Relaxed structures from a DFT study of an O vacancy near the interface of amorphous HfO2 on amorphous In2O3

They can include metastable forms and reference structures, such as a clean host or a free molecule. Learned potentials proposed many of the starting structures, and made any amorphous part.

A reaction's end (H2Hf40In52O157, charge +2), relaxed in r2SCAN:
251
Lattice="11 0 0 0 11 0 0 0 26.2338" pbc="T T T"
O 10.893 9.506 0
Hf 7.717 8.16 0.218
O 5.84 9.5 0.248
Hf 5.497 5.538 0.293
O 9.525 7.193 0.301
O 10.961 4.595 0.411
O 1.06 0.86 0.544
O 3.824 6.514 0.55
In 9.832 0.239 0.643
O 7.729 0.883 0.745
In 1.754 5.739 0.679
O 2.705 3.714 0.978
O 2.796 9.718 1.1
In 5.718 0.38 1.373
In 0.753 2.911 1.352
In 4.313 8.341 1.452
O 3.775 1.314 1.573
O 6.446 7.268 1.663
O 8.643 9.37 1.677
O 9.893 2.018 1.871
In 10.686 8.373 1.901
In 7.916 2.888 2.018
O 5.549 4.657 2.067
O 1.49 7.348 2.124
In 2.115 0.188 2.427
O 6.084 2.061 2.632
In 4.17 3.113 2.671
O 1 4.848 2.873
O 0.161 10.254 3.036
O 8.212 4.736 3.054
O 5.571 10.197 3.206
O 1.36 2.004 3.257
In 7.417 9.184 3.31
In 6.447 5.965 3.44
O 4.211 7.544 3.442
In 10.115 5.394 3.581
In 2.326 6.508 3.822
O 10.012 7.52 3.774
In 10.284 1.486 3.889
O 8.236 2.008 4.086
O 3.49 4.545 4.162
In 6.301 0.975 4.543
O 7.107 7.594 4.51
O 2.631 10.581 4.477
O 4.31 2.013 4.633
In 1.564 3.656 4.612
O 10.42 3.49 4.751
In 4.186 9.082 4.889
O 7.809 10.431 4.935
In 0.728 9.62 4.989
In 8.235 3.626 5.45
O 6.364 5.021 5.407
O 2.18 8.107 5.368
O 9.172 5.534 5.641
O 1.273 5.632 5.565
O 10.673 0.507 5.665
In 8.894 7.562 5.659
In 4.754 3.719 5.806
In 3.14 0.906 6.093
O 6.646 2.395 6.213
O 5.031 10.694 6.187
O 1.794 2.619 6.412
O 10.308 8.953 6.473
In 8.918 10.645 6.623
O 4.558 7.908 6.689
In 10.721 4.944 6.923
In 2.59 6.768 7.029
In 5.983 6.33 7.139
O 4.131 5.199 7.238
O 7.511 7.894 7.209
O 9.581 3.132 7.384
In 0.28 1.649 7.486
O 4.144 2.335 7.485
O 1.826 10.942 7.572
In 5.942 1.362 7.866
In 5.697 9.327 7.89
O 1.52 5.112 8.12
O 7.354 10.771 8.091
O 10.026 6.476 8.242
O 10.042 0.183 8.356
In 0.265 9.37 8.45
In 2.946 3.695 8.522
O 7.236 5.176 8.599
O 1.705 7.793 8.743
In 8.222 7.182 9.099
O 4.682 10.944 9.055
O 5.888 7.678 9.184
O 1.476 2.248 9.324
In 8.61 3.442 9.287
In 2.655 0.476 9.529
O 6.575 2.398 9.593
In 0.495 5.97 9.691
O 9.538 8.87 9.681
O 10.36 4.285 9.953
In 8.598 10.804 9.995
O 4.009 4.301 10.174
In 6.011 4.521 10.203
O 1.238 10.143 10.312
O 9.293 1.789 10.617
In 2.072 8.387 10.827
In 5.569 0.848 10.896
O 6.684 10.039 10.924
In 0.326 2.868 11.076
O 7.91 7.3 11.229
O 3.577 1.154 11.333
O 7.815 4.266 11.279
In 5.776 8.027 11.25
O 0.432 7.171 11.362
O 1.646 4.772 11.515
O 3.662 7.535 11.595
O 5.729 5.911 11.799
In 9.68 8.269 11.841
In 3.648 5.397 12.023
O 9.046 10.303 12.075
In 8.3 2.605 12.405
O 6.7 1.266 12.552
O 0.966 1.6 12.703
In 7.67 5.79 12.822
O 10.253 3.68 12.857
In 0.239 5.519 12.949
H 2.909 10.021 12.951
In 3.034 2.245 13.052
O 4.491 3.675 13.113
H 2.303 9.599 13.114
In 7.226 10.319 13.234
In 10.603 10.991 13.235
O 5.676 8.859 13.26
O 0.095 8.99 13.348
O 9.502 6.727 13.396
O 9.288 1.569 13.978
O 7.3 3.735 14.165
O 1.647 3.904 14.215
O 3.963 6.032 14.189
O 3.626 1.078 14.649
Hf 0.145 2.642 14.591
O 6.536 6.298 14.585
Hf 5.388 4.371 14.808
O 0.78 6.4 14.763
O 8.702 9.205 14.755
Hf 4.847 7.938 14.864
O 6.979 0.372 15.139
O 0.449 0.545 15.1
Hf 10.515 8.063 15.09
In 2.269 10.635 15.346
Hf 2.433 5.49 15.534
Hf 8.003 2.263 15.56
O 9.743 3.633 15.644
O 1.365 8.771 15.633
O 4.113 9.73 15.699
O 3.638 3.869 15.946
Hf 5.063 0.66 16.124
O 6.293 8.436 16.051
O 5.962 2.622 16.162
O 9.292 6.481 16.257
O 3.414 7.162 16.378
Hf 7.299 6.818 16.536
Hf 8.154 10.099 16.504
O 9.158 0.891 16.578
O 0.942 2.379 16.597
O 5.808 5.344 16.714
O 10.185 9.495 16.927
Hf 9.468 4.707 17.306
Hf 0.07 0.718 17.42
O 8.081 3.227 17.447
O 1.747 5.021 17.372
Hf 2.236 8.371 17.434
O 6.292 10.723 17.472
O 3.743 1.121 17.563
Hf 2.615 3.089 17.637
O 1.719 10.428 17.606
O 7.991 8.361 17.795
Hf 6.303 3.978 18.02
O 0.618 7.421 18.107
O 7.734 5.598 18.284
O 4.461 3.393 18.536
O 10.654 4.405 18.811
Hf 9.936 8.607 18.827
O 8.52 10.396 18.812
O 1.538 1.593 18.945
O 10.111 1.551 19.035
Hf 6.615 9.659 19.116
O 3.155 9.033 19.162
Hf 3 0.126 19.344
O 5.887 7.814 19.343
Hf 1.234 5.775 19.405
O 3.148 6.324 19.507
O 2.186 3.849 19.618
O 9.083 7.197 19.943
O 5 10.645 19.921
Hf 0.293 2.878 20.141
O 6.165 4.46 20.084
O 10.588 9.899 20.198
Hf 7.176 6.392 20.259
Hf 8.964 0.595 20.434
Hf 4.152 3.613 20.518
Hf 4.062 7.672 20.506
O 7.237 1.78 20.582
O 0.545 7.392 20.638
O 3.732 1.652 20.749
O 7.235 10.211 21.044
O 0.341 4.872 21.18
O 1.993 10.708 21.191
O 9.629 2.455 21.344
O 8.478 5.104 21.293
O 5.496 6.666 21.522
Hf 5.673 0.735 21.55
Hf 0.898 9.068 21.729
Hf 7.488 3.465 21.836
O 3.249 4.696 21.941
Hf 9.938 6.507 21.852
O 1.139 2.425 21.983
O 7.825 7.56 22.013
O 2.819 8.024 22.045
O 5.413 2.815 22.147
O 9.367 0.085 22.361
O 10.044 8.502 22.628
O 4.288 10.896 22.721
Hf 2.513 1.027 22.809
Hf 8.078 9.533 22.882
Hf 1.366 4.412 23.017
O 6.491 4.773 23.176
O 0.668 6.422 23.206
Hf 10.27 1.742 23.29
Hf 6.528 6.788 23.416
O 6.813 0.306 23.483
O 8.258 2.766 23.515
Hf 4.469 4.386 23.6
O 6.187 8.818 23.642
O 0.853 0.546 23.811
O 3.024 2.805 23.788
O 1.181 8.994 23.823
O 9.22 6.264 23.91
O 10.808 3.608 24.005
O 4.615 6.414 24.033
Hf 2.644 7.282 24.034
O 2.55 5.207 24.465
Hf 5.048 10.285 24.543
Hf 10.487 7.855 24.699
O 8.598 8.998 24.796
O 3.167 0.431 24.856
O 3.537 8.909 24.912
O 9.38 1.075 25.009
Hf 7.458 1.75 25.095
In 9.413 4.69 25.282
O 4.988 3.893 25.506
O 6.914 6.547 25.455
Hf 1.794 10.101 25.535
O 5.505 1.135 25.555
O 1.276 7.326 25.614
In 3.553 2.259 25.857
O 7.87 3.557 26.162

A reaction's end (H2Hf40In52O157, charge +2), relaxed in r2SCAN:
251
Lattice="11 0 0 0 11 0 0 0 26.2338" pbc="T T T"
O 10.893 9.492 0.001
Hf 7.722 8.145 0.231
O 5.845 9.484 0.241
Hf 5.505 5.529 0.3
O 9.532 7.177 0.298
O 10.976 4.574 0.387
O 1.066 0.845 0.547
O 3.827 6.502 0.532
In 9.841 0.232 0.644
O 7.736 0.865 0.74
In 1.759 5.72 0.676
O 2.71 3.699 0.978
O 2.796 9.705 1.107
In 5.725 0.364 1.374
In 0.755 2.908 1.373
In 4.318 8.325 1.444
O 3.779 1.296 1.572
O 6.445 7.235 1.644
O 8.649 9.356 1.682
O 9.897 2.004 1.875
In 10.696 8.362 1.914
In 7.921 2.879 2.026
O 5.545 4.647 2.073
O 1.494 7.322 2.117
In 2.118 0.177 2.44
O 6.086 2.048 2.622
In 4.171 3.099 2.676
O 0.984 4.815 2.866
O 0.166 10.242 3.049
O 8.208 4.724 3.072
O 5.591 10.186 3.209
O 1.36 1.991 3.267
In 7.454 9.2 3.341
In 6.438 5.971 3.442
O 4.234 7.523 3.428
In 10.117 5.39 3.601
In 2.336 6.487 3.814
O 10.011 7.511 3.776
In 10.281 1.466 3.901
O 8.234 1.994 4.076
O 3.474 4.539 4.157
O 7.131 7.591 4.506
O 2.637 10.585 4.492
In 6.303 0.975 4.552
O 4.317 2.018 4.633
In 1.55 3.645 4.629
O 10.406 3.468 4.76
In 4.19 9.08 4.867
In 0.735 9.612 5.014
O 7.82 10.442 4.963
O 2.191 8.092 5.311
In 8.234 3.627 5.431
O 6.353 5.035 5.405
O 1.248 5.623 5.556
O 10.679 0.503 5.686
O 9.17 5.524 5.65
In 8.905 7.554 5.686
In 4.745 3.734 5.805
In 3.155 0.905 6.115
O 6.659 2.412 6.205
O 5.045 10.71 6.178
O 1.801 2.601 6.42
O 10.311 8.943 6.483
O 4.557 7.933 6.665
In 8.941 10.62 6.655
In 10.711 4.957 6.954
In 2.565 6.776 7.01
In 5.961 6.356 7.121
O 4.115 5.221 7.231
O 7.49 7.917 7.206
O 9.608 3.143 7.44
In 0.288 1.638 7.511
O 4.167 2.364 7.473
O 1.842 10.939 7.604
In 5.965 1.4 7.869
In 5.675 9.359 7.876
O 1.49 5.067 8.132
O 7.364 10.796 8.111
O 9.977 6.487 8.249
O 10.075 0.155 8.388
In 2.93 3.678 8.519
In 0.312 9.335 8.531
O 7.214 5.209 8.613
O 1.647 7.753 8.624
O 4.687 10.985 9.043
In 8.179 7.209 9.103
O 5.862 7.724 9.182
O 1.467 2.229 9.344
In 8.647 3.552 9.321
In 2.634 0.411 9.569
O 6.586 2.439 9.597
In 0.567 6.13 9.653
O 9.499 8.883 9.698
In 8.602 10.851 9.988
O 10.357 4.45 10.063
O 3.977 4.304 10.175
In 5.973 4.538 10.19
O 1.224 10.104 10.395
O 9.301 1.855 10.626
In 5.563 0.904 10.871
O 6.638 10.07 10.959
In 0.333 2.935 11.055
O 7.828 7.343 11.242
In 5.631 8.088 11.227
O 3.575 1.203 11.305
O 7.762 4.314 11.313
O 0.37 7.178 11.422
O 1.652 4.751 11.572
O 3.51 7.594 11.652
O 5.659 5.978 11.753
In 9.587 8.287 11.813
In 1.819 8.699 11.767
In 3.606 5.465 11.996
O 9.013 10.337 12.073
In 8.292 2.651 12.418
O 6.686 1.322 12.541
O 0.967 1.646 12.707
In 7.586 5.855 12.795
O 10.23 3.697 12.888
In 0.19 5.537 12.919
In 3.044 2.318 12.983
H 2.645 9.909 13.027
O 4.497 3.733 13.093
In 10.559 0.045 13.218
In 7.154 10.36 13.191
O 5.631 8.871 13.273
O 0.094 9.021 13.288
O 9.437 6.764 13.436
O 9.282 1.579 13.986
O 7.281 3.709 14.212
O 1.598 3.965 14.245
O 3.963 6.024 14.218
O 3.697 1.174 14.597
Hf 0.149 2.65 14.587
O 6.515 6.295 14.592
O 0.838 6.54 14.672
O 8.615 9.182 14.691
In 2.361 10.555 14.709
Hf 5.369 4.351 14.816
Hf 4.826 7.918 14.847
H 1.674 8.057 15.039
O 6.957 0.363 15.137
O 0.543 0.519 15.077
Hf 10.289 8.019 15.075
Hf 2.411 5.472 15.527
Hf 7.986 2.242 15.575
O 1.327 8.805 15.564
O 9.733 3.619 15.659
O 4.018 9.741 15.703
O 3.628 3.871 15.948
Hf 4.994 0.646 16.134
O 6.215 8.404 16.094
O 5.947 2.604 16.202
O 9.268 6.471 16.237
O 3.303 7.23 16.307
O 9.196 0.836 16.544
Hf 8.12 10.097 16.493
O 0.95 2.417 16.577
Hf 7.253 6.801 16.555
O 5.777 5.335 16.733
O 10.111 9.316 16.806
Hf 9.452 4.682 17.317
Hf 0.143 0.752 17.371
O 1.733 5.03 17.366
O 8.085 3.188 17.471
Hf 2.278 8.459 17.508
O 6.279 10.71 17.458
O 3.708 1.103 17.58
Hf 2.615 3.098 17.651
O 7.949 8.341 17.795
O 1.58 10.358 17.762
Hf 6.295 3.947 18.021
O 0.668 7.464 18.124
O 7.731 5.576 18.272
O 4.458 3.37 18.547
O 10.654 4.402 18.806
Hf 9.928 8.6 18.801
O 8.531 10.382 18.762
O 1.562 1.631 18.923
O 10.148 1.52 19.016
Hf 6.61 9.657 19.114
O 3.256 9.039 19.171
Hf 2.998 0.14 19.374
Hf 1.239 5.785 19.404
O 5.896 7.812 19.371
O 3.152 6.34 19.492
O 2.193 3.87 19.621
O 9.112 7.172 19.911
O 5.02 10.69 19.912
Hf 0.298 2.877 20.139
O 6.171 4.443 20.078
O 10.535 9.863 20.226
Hf 7.19 6.378 20.257
Hf 8.992 0.567 20.413
Hf 4.158 3.604 20.531
Hf 4.081 7.642 20.54
O 7.253 1.763 20.575
O 0.566 7.381 20.66
O 3.706 1.652 20.774
O 7.258 10.195 21.023
O 0.344 4.866 21.176
O 1.973 10.698 21.18
O 9.636 2.436 21.326
O 8.489 5.088 21.281
O 5.513 6.626 21.524
Hf 5.694 0.728 21.561
Hf 0.887 9.06 21.744
Hf 7.501 3.447 21.827
O 3.26 4.696 21.94
Hf 9.947 6.493 21.855
O 1.145 2.42 21.976
O 7.84 7.543 21.992
O 5.425 2.8 22.139
O 2.826 8.017 22.058
O 9.369 0.078 22.356
O 10.045 8.487 22.639
O 4.289 10.881 22.712
Hf 2.521 1.023 22.811
Hf 8.085 9.522 22.877
Hf 1.37 4.403 23.018
O 6.503 4.754 23.173
O 0.66 6.404 23.217
Hf 10.272 1.728 23.285
Hf 6.559 6.767 23.423
O 6.817 0.288 23.469
O 8.262 2.743 23.505
Hf 4.479 4.382 23.607
O 6.188 8.801 23.614
O 0.856 0.537 23.802
O 3.03 2.798 23.785
O 1.185 8.983 23.83
O 9.204 6.252 23.9
O 10.804 3.601 23.988
O 4.635 6.405 24.032
Hf 2.655 7.274 24.047
O 2.561 5.198 24.461
Hf 5.054 10.267 24.536
Hf 10.489 7.842 24.708
O 8.589 8.976 24.792
O 3.171 0.419 24.852
O 3.544 8.899 24.92
O 9.387 1.063 25.005
Hf 7.465 1.74 25.1
In 9.417 4.681 25.279
O 5.513 1.116 25.547
O 4.996 3.878 25.507
O 6.927 6.529 25.454
Hf 1.798 10.094 25.547
O 1.282 7.313 25.614
In 3.559 2.245 25.861
O 7.879 3.541 26.16

A reaction's end (H2Hf40In52O157, charge +2), relaxed in r2SCAN:
251
Lattice="11 0 0 0 11 0 0 0 26.2338" pbc="T T T"
O 10.891 9.497 0
Hf 7.723 8.145 0.224
O 5.84 9.481 0.25
Hf 5.54 5.512 0.318
O 9.53 7.175 0.289
O 10.988 4.58 0.388
O 3.859 6.486 0.527
In 9.841 0.237 0.647
O 1.062 0.847 0.555
In 1.783 5.717 0.628
O 7.734 0.877 0.746
O 2.717 3.7 0.984
O 2.794 9.696 1.105
In 5.724 0.359 1.383
In 0.758 2.916 1.386
In 4.316 8.316 1.435
O 3.778 1.292 1.578
O 6.472 7.215 1.644
O 8.65 9.357 1.675
O 9.899 2.009 1.883
In 10.701 8.349 1.903
In 7.919 2.872 2.032
O 5.558 4.631 2.09
O 1.497 7.294 2.099
In 2.117 0.171 2.438
O 6.086 2.038 2.636
In 4.173 3.09 2.684
O 0.982 4.793 2.874
O 0.171 10.225 3.041
O 8.213 4.713 3.077
O 5.595 10.176 3.213
O 1.361 1.98 3.275
In 7.459 9.188 3.335
O 4.234 7.515 3.419
In 6.448 5.962 3.452
In 10.121 5.382 3.601
In 2.336 6.474 3.805
O 10.012 7.506 3.771
In 10.285 1.465 3.907
O 8.238 1.984 4.083
O 3.479 4.531 4.162
O 7.126 7.588 4.511
O 2.64 10.568 4.487
In 6.302 0.959 4.556
O 4.312 2.007 4.638
In 1.558 3.634 4.633
O 10.413 3.462 4.781
In 4.194 9.064 4.866
In 0.736 9.596 5.003
O 7.824 10.429 4.96
O 2.191 8.078 5.315
In 8.228 3.615 5.435
O 6.352 5.024 5.412
O 1.246 5.619 5.548
O 9.162 5.515 5.639
O 10.685 0.485 5.681
In 8.903 7.542 5.686
In 4.746 3.72 5.811
In 3.153 0.888 6.11
O 6.651 2.399 6.206
O 5.047 10.693 6.177
O 1.8 2.585 6.421
O 10.314 8.929 6.48
In 8.941 10.613 6.649
O 4.554 7.917 6.669
In 10.705 4.919 6.925
In 2.559 6.766 7.018
In 5.959 6.34 7.132
O 4.113 5.206 7.24
O 7.492 7.902 7.21
O 9.589 3.111 7.421
In 0.291 1.621 7.511
O 4.163 2.343 7.476
O 1.845 10.917 7.597
In 5.965 1.383 7.871
In 5.686 9.341 7.872
O 1.493 5.043 8.101
O 7.367 10.782 8.105
O 9.969 6.449 8.228
O 10.075 0.139 8.382
In 2.935 3.664 8.521
In 0.299 9.315 8.506
O 7.209 5.189 8.612
O 1.642 7.731 8.668
O 4.696 10.968 9.044
In 8.187 7.186 9.105
O 5.867 7.705 9.181
O 1.481 2.209 9.345
In 8.632 3.506 9.308
In 2.649 0.402 9.557
O 6.579 2.421 9.601
In 0.54 6.052 9.629
O 9.501 8.861 9.698
O 10.365 4.364 10.018
In 8.606 10.826 9.989
O 3.984 4.255 10.189
In 5.979 4.526 10.199
O 1.216 10.117 10.371
O 9.288 1.821 10.619
In 5.56 0.88 10.879
O 6.658 10.057 10.956
In 0.337 2.89 11.067
O 7.819 7.318 11.244
In 5.65 8.064 11.227
O 3.566 1.102 11.35
O 7.777 4.305 11.304
O 0.284 7.107 11.368
In 1.768 8.567 11.545
O 1.637 4.764 11.551
O 3.508 7.579 11.572
O 5.648 5.95 11.772
In 9.574 8.276 11.838
In 3.602 5.414 12.008
O 9.032 10.315 12.079
In 8.291 2.632 12.405
O 6.678 1.311 12.545
O 0.954 1.611 12.716
In 7.606 5.834 12.813
O 10.231 3.678 12.874
In 0.169 5.517 12.917
In 3.034 2.221 13.04
O 4.472 3.669 13.116
O 0.285 9.019 13.186
In 7.17 10.352 13.191
O 5.618 8.87 13.259
In 10.573 10.99 13.258
O 9.462 6.796 13.437
H 3.052 8.37 13.582
O 9.271 1.577 13.981
O 7.288 3.745 14.182
O 1.632 3.903 14.243
O 3.981 6.007 14.202
H 2.579 8.374 14.187
O 3.651 1.035 14.627
Hf 0.138 2.642 14.591
O 6.521 6.314 14.589
O 0.809 6.439 14.688
O 8.845 9.291 14.682
Hf 5.369 4.362 14.804
Hf 4.857 7.929 14.878
O 6.974 0.354 15.122
O 0.435 0.539 15.105
Hf 10.509 8.047 15.092
In 2.274 10.684 15.408
Hf 2.422 5.47 15.513
Hf 7.996 2.264 15.56
O 9.739 3.639 15.649
O 1.347 8.799 15.615
O 4.095 9.714 15.823
O 3.636 3.861 15.951
O 6.393 8.489 15.969
Hf 5.074 0.643 16.142
O 5.96 2.611 16.174
O 9.311 6.512 16.25
O 3.406 7.158 16.362
Hf 7.309 6.829 16.539
Hf 8.164 10.081 16.481
O 9.148 0.884 16.58
O 0.938 2.367 16.603
O 5.809 5.36 16.715
O 10.175 9.461 16.92
Hf 9.468 4.71 17.309
Hf 0.05 0.728 17.436
O 8.082 3.232 17.449
O 1.729 5.018 17.352
Hf 2.259 8.388 17.419
O 6.321 10.739 17.479
O 3.727 1.125 17.554
Hf 2.611 3.09 17.642
O 1.695 10.437 17.613
O 7.989 8.363 17.795
Hf 6.3 3.983 18.014
O 0.639 7.43 18.083
O 7.745 5.604 18.275
O 4.461 3.394 18.533
O 10.651 4.413 18.809
Hf 9.957 8.608 18.836
O 8.542 10.394 18.809
O 1.534 1.601 18.958
O 10.101 1.574 19.038
Hf 6.633 9.663 19.118
O 3.152 9.046 19.15
O 5.889 7.819 19.318
Hf 2.997 0.135 19.355
Hf 1.238 5.785 19.39
O 3.149 6.339 19.486
O 2.188 3.862 19.611
O 9.075 7.213 19.942
O 5.004 10.638 19.922
Hf 0.293 2.891 20.149
O 6.166 4.465 20.075
O 10.604 9.918 20.193
Hf 7.176 6.397 20.257
Hf 8.967 0.6 20.438
Hf 4.159 3.617 20.518
Hf 4.065 7.686 20.487
O 7.24 1.783 20.585
O 0.531 7.407 20.608
O 3.742 1.655 20.739
O 7.245 10.215 21.041
O 0.346 4.882 21.171
O 1.997 10.717 21.194
O 8.482 5.106 21.281
O 9.631 2.46 21.351
O 5.495 6.68 21.497
Hf 5.677 0.737 21.552
Hf 0.902 9.073 21.724
Hf 7.491 3.471 21.839
Hf 9.939 6.51 21.848
O 3.25 4.695 21.939
O 1.149 2.434 21.981
O 7.825 7.557 22.016
O 2.816 8.038 22.022
O 5.415 2.818 22.144
O 9.37 0.09 22.363
O 10.045 8.505 22.619
O 4.288 10.908 22.726
Hf 2.51 1.033 22.821
Hf 8.081 9.536 22.886
Hf 1.368 4.418 23.013
O 6.485 4.786 23.158
O 0.693 6.438 23.178
Hf 10.266 1.749 23.299
Hf 6.504 6.801 23.407
O 6.816 0.313 23.483
O 8.251 2.774 23.521
Hf 4.469 4.387 23.603
O 6.182 8.831 23.626
O 0.85 0.561 23.817
O 3.028 2.807 23.793
O 1.183 9.01 23.814
O 9.254 6.262 23.904
O 10.803 3.621 23.989
O 4.592 6.425 23.98
Hf 2.642 7.29 24.014
O 2.543 5.21 24.474
Hf 5.046 10.287 24.545
Hf 10.491 7.861 24.694
O 8.597 8.991 24.793
O 3.165 0.429 24.863
O 3.539 8.908 24.906
O 9.379 1.083 25.014
Hf 7.456 1.755 25.105
In 9.419 4.699 25.293
O 6.911 6.545 25.431
O 5.001 3.889 25.501
Hf 1.796 10.094 25.548
O 5.507 1.127 25.564
O 1.285 7.336 25.6
In 3.559 2.252 25.867
O 7.866 3.569 26.174

A reaction's end (H2Hf40In52O157, charge +2), relaxed in r2SCAN:
251
Lattice="11 0 0 0 11 0 0 0 26.2338" pbc="T T T"
O 10.896 9.51 0.005
Hf 7.716 8.164 0.22
Hf 5.492 5.544 0.287
O 9.523 7.2 0.309
O 5.836 9.504 0.254
O 10.955 4.594 0.418
O 1.061 0.867 0.546
In 9.831 0.241 0.642
O 3.818 6.515 0.552
O 7.728 0.883 0.746
In 1.752 5.737 0.68
O 2.702 3.718 0.984
O 2.792 9.724 1.103
In 5.715 0.387 1.373
In 0.751 2.914 1.357
In 4.306 8.344 1.446
O 3.773 1.319 1.578
O 6.441 7.275 1.663
O 8.644 9.376 1.679
O 9.89 2.021 1.871
In 10.688 8.377 1.901
In 7.915 2.893 2.018
O 5.548 4.663 2.064
O 1.491 7.352 2.125
In 2.113 0.195 2.428
O 6.082 2.068 2.631
In 4.168 3.123 2.671
O 1 4.856 2.882
O 0.16 10.261 3.042
O 8.207 4.733 3.08
O 5.568 10.211 3.215
O 1.359 2.012 3.264
In 7.41 9.195 3.305
In 6.437 5.974 3.436
O 4.209 7.551 3.442
In 10.114 5.398 3.59
In 2.325 6.516 3.827
O 10.012 7.521 3.77
In 10.281 1.488 3.888
O 8.234 2.007 4.088
O 3.487 4.552 4.165
In 6.306 0.984 4.544
O 7.103 7.603 4.502
O 2.635 10.592 4.478
O 4.315 2.023 4.636
In 1.556 3.668 4.62
O 10.411 3.492 4.747
In 4.188 9.094 4.882
O 7.81 10.43 4.94
In 0.734 9.634 4.995
In 8.24 3.642 5.44
O 6.364 5.034 5.405
O 2.181 8.117 5.37
O 1.272 5.641 5.582
In 8.893 7.579 5.638
O 10.673 0.519 5.669
O 9.182 5.548 5.667
In 4.757 3.729 5.805
In 3.143 0.921 6.09
O 6.653 2.41 6.215
O 5.036 10.707 6.189
O 1.802 2.642 6.421
O 10.311 8.961 6.474
In 8.919 10.652 6.625
O 4.559 7.918 6.683
In 10.726 4.983 6.964
In 2.593 6.789 7.038
In 5.984 6.34 7.129
O 4.133 5.209 7.236
O 7.516 7.901 7.193
O 9.602 3.157 7.405
In 0.278 1.664 7.481
O 4.148 2.34 7.494
O 1.83 10.965 7.564
In 5.948 1.37 7.863
In 5.698 9.338 7.88
O 7.358 10.777 8.097
O 1.529 5.153 8.151
O 10.064 6.521 8.285
O 10.044 0.192 8.357
In 2.945 3.715 8.509
In 0.262 9.373 8.454
O 7.238 5.18 8.596
O 1.731 7.833 8.762
In 8.22 7.18 9.074
O 4.688 10.941 9.061
O 5.899 7.689 9.17
O 1.463 2.282 9.313
In 8.619 3.458 9.3
In 2.657 0.516 9.509
O 6.588 2.401 9.59
In 0.54 6.017 9.747
O 9.523 8.883 9.683
O 10.349 4.345 9.981
In 8.606 10.817 10.001
O 4.002 4.316 10.17
In 6.006 4.522 10.197
O 1.223 10.195 10.297
O 9.305 1.791 10.637
In 2.15 8.491 10.825
In 5.578 0.851 10.891
O 6.706 10.04 10.942
In 0.325 2.903 11.065
O 7.889 7.267 11.2
In 5.783 8.026 11.24
O 3.594 1.23 11.279
O 7.803 4.261 11.284
O 0.489 7.274 11.412
O 1.628 4.828 11.51
O 3.694 7.52 11.533
O 5.732 5.909 11.799
In 9.634 8.221 11.799
In 3.65 5.407 12.02
O 9.076 10.256 12.104
In 8.3 2.619 12.422
O 6.719 1.259 12.545
O 0.981 1.628 12.668
In 7.647 5.776 12.829
O 10.251 3.679 12.866
In 3.06 2.259 13.027
In 0.228 5.521 12.979
H 2.428 9.675 12.954
O 4.511 3.685 13.1
In 10.586 0.062 13.216
In 7.215 10.316 13.239
H 0.947 8.747 13.264
O 5.688 8.838 13.269
O 9.478 6.715 13.381
O 0.015 8.964 13.411
O 9.292 1.564 13.982
O 7.3 3.697 14.189
O 1.641 3.928 14.196
O 3.957 6.02 14.173
O 3.7 1.048 14.569
Hf 0.173 2.635 14.595
O 6.529 6.268 14.608
In 2.37 10.392 14.617
Hf 5.385 4.332 14.825
O 0.779 6.435 14.776
O 8.726 9.148 14.78
Hf 4.849 7.896 14.862
O 0.589 0.524 15.029
O 6.976 0.328 15.147
Hf 10.434 8.006 15.285
Hf 2.434 5.493 15.54
Hf 7.995 2.212 15.578
O 1.301 8.838 15.62
O 9.74 3.599 15.652
O 4.022 9.681 15.73
O 3.634 3.855 15.93
Hf 4.987 0.606 16.135
O 6.267 8.404 16.074
O 5.95 2.578 16.173
O 9.286 6.446 16.285
O 3.404 7.155 16.347
O 9.203 0.831 16.545
Hf 8.142 10.072 16.531
O 0.956 2.4 16.569
Hf 7.276 6.793 16.576
O 5.801 5.307 16.737
O 10.145 9.387 16.939
Hf 9.454 4.65 17.323
Hf 0.149 0.721 17.378
O 1.766 5.011 17.376
Hf 2.266 8.48 17.359
O 8.08 3.161 17.468
O 6.274 10.687 17.469
O 3.715 1.088 17.573
Hf 2.621 3.077 17.647
O 7.98 8.324 17.816
O 1.579 10.372 17.853
Hf 6.302 3.931 18.035
O 0.68 7.439 18.059
O 7.737 5.549 18.294
O 4.462 3.358 18.543
O 10.668 4.392 18.8
O 8.513 10.379 18.799
O 1.567 1.636 18.923
Hf 9.983 8.589 18.877
O 10.154 1.507 19.02
O 3.247 9.003 19.122
Hf 6.607 9.644 19.127
Hf 2.984 0.104 19.361
Hf 1.259 5.787 19.374
O 5.897 7.79 19.354
O 2.189 3.856 19.624
O 3.18 6.259 19.564
O 9.085 7.172 19.94
O 5.005 10.66 19.927
Hf 0.303 2.874 20.131
O 6.158 4.446 20.09
Hf 7.173 6.377 20.268
O 10.525 9.896 20.279
Hf 8.985 0.574 20.424
Hf 4.141 3.615 20.525
Hf 4.063 7.659 20.507
O 7.24 1.772 20.582
O 0.524 7.43 20.584
O 3.714 1.654 20.776
O 7.237 10.2 21.046
O 0.347 4.89 21.163
O 1.979 10.697 21.187
O 9.636 2.443 21.327
O 8.481 5.091 21.301
O 5.501 6.657 21.535
Hf 5.675 0.735 21.552
Hf 0.891 9.064 21.749
Hf 7.487 3.453 21.837
Hf 9.941 6.499 21.847
O 1.143 2.43 21.98
O 3.251 4.69 21.957
O 7.83 7.549 22.013
O 2.812 8.021 22.044
O 5.415 2.812 22.153
O 9.348 0.097 22.379
O 10.04 8.494 22.641
O 4.286 10.887 22.722
Hf 2.522 1.033 22.806
Hf 8.078 9.532 22.882
Hf 1.367 4.419 23.006
O 6.496 4.766 23.185
O 0.681 6.436 23.178
Hf 10.273 1.742 23.284
Hf 6.529 6.783 23.419
O 6.809 0.303 23.49
O 8.265 2.762 23.514
Hf 4.473 4.38 23.606
O 6.19 8.813 23.648
O 0.856 0.544 23.801
O 3.026 2.801 23.795
O 1.18 8.993 23.833
O 9.234 6.26 23.914
O 10.809 3.614 23.996
O 4.618 6.408 24.049
Hf 2.644 7.279 24.036
O 2.542 5.206 24.467
Hf 5.048 10.285 24.543
Hf 10.482 7.856 24.705
O 8.598 9.003 24.802
O 3.169 0.431 24.857
O 3.535 8.907 24.918
O 9.388 1.085 25.014
Hf 7.461 1.746 25.094
In 9.415 4.679 25.278
O 4.983 3.892 25.516
O 6.92 6.546 25.459
Hf 1.796 10.106 25.535
O 5.504 1.137 25.557
O 1.268 7.314 25.61
In 3.549 2.26 25.861
O 7.87 3.556 26.163
